Relaxed crystal structures

Pd2CuAg5 (P4/mmm), relaxed in r2SCAN:
{"group": "P4/mmm", "cell": {"a": 3.974, "c": 8.074}, "sites": [["Pd", "1a", 0, 0, 0], ["Pd", "1b", 0, 0, 0.5], ["Cu", "1c", 0.5, 0.5, 0], ["Ag", "1d", 0.5, 0.5, 0.5], ["Ag", "4i", 0, 0.5, 0.242]]}

Pd2CuAg7 (Pm), relaxed in r2SCAN:
{"group": "Pm", "cell": {"a": 6.308, "b": 4.045, "c": 6.349, "beta": 90.47}, "sites": [["Pd", "1a", 0.005, 0, 0.01], ["Pd", "1b", 0.493, 0.5, 0.495], ["Cu", "1a", 0.2079, 0, 0.3961], ["Ag", "1a", 0.8071, 0, 0.5985], ["Ag", "1a", 0.5961, 0, 0.2028], ["Ag", "1a", 0.3988, 0, 0.7894], ["Ag", "1b", 0.7039, 0.5, 0.8985], ["Ag", "1b", 0.2975, 0.5, 0.1041], ["Ag", "1b", 0.1047, 0.5, 0.6971], ["Ag", "1b", 0.9065, 0.5, 0.3024]]}

Pd2CuAg5 (I4mm), no spin, relaxed in r2SCAN:
{"group": "I4mm", "cell": {"a": 4.014, "c": 15.802}, "sites": [["Pd", "2a", 0, 0, 0.125], ["Pd", "2a", 0, 0, 0.875], ["Cu", "2a", 0, 0, 0.6252], ["Ag", "2a", 0, 0, 0.3745], ["Ag", "4b", 0, 0.5, 0.004], ["Ag", "4b", 0, 0.5, 0.2458]]}

Pd2CuAg5 (I4mm), relaxed in r2SCAN:
{"group": "I4mm", "cell": {"a": 4.014, "c": 15.8}, "sites": [["Pd", "2a", 0, 0, 0.125], ["Pd", "2a", 0, 0, 0.875], ["Cu", "2a", 0, 0, 0.6252], ["Ag", "2a", 0, 0, 0.3746], ["Ag", "4b", 0, 0.5, 0.004], ["Ag", "4b", 0, 0.5, 0.2458]]}

Pd2CuAg5 (P4/mmm), relaxed in r2SCAN:
{"group": "P4/mmm", "cell": {"a": 2.948, "c": 14.689}, "sites": [["Cu", "1a", 0, 0, 0], ["Pd", "2h", 0.5, 0.5, 0.1027], ["Ag", "2g", 0, 0, 0.2298], ["Ag", "2h", 0.5, 0.5, 0.3641], ["Ag", "1b", 0, 0, 0.5]]}

Pd2CuAg5 (P4/mmm), relaxed in r2SCAN:
{"group": "P4/mmm", "cell": {"a": 2.945, "c": 29.44}, "sites": [["Pd", "1a", 0, 0, 0], ["Cu", "2h", 0.5, 0.5, 0.0516], ["Pd", "2g", 0, 0, 0.1029], ["Ag", "2h", 0.5, 0.5, 0.1665], ["Ag", "2g", 0, 0, 0.2337], ["Ag", "2h", 0.5, 0.5, 0.3015], ["Ag", "2g", 0, 0, 0.3695], ["Ag", "2h", 0.5, 0.5, 0.4368], ["Pd", "1b", 0, 0, 0.5]]}
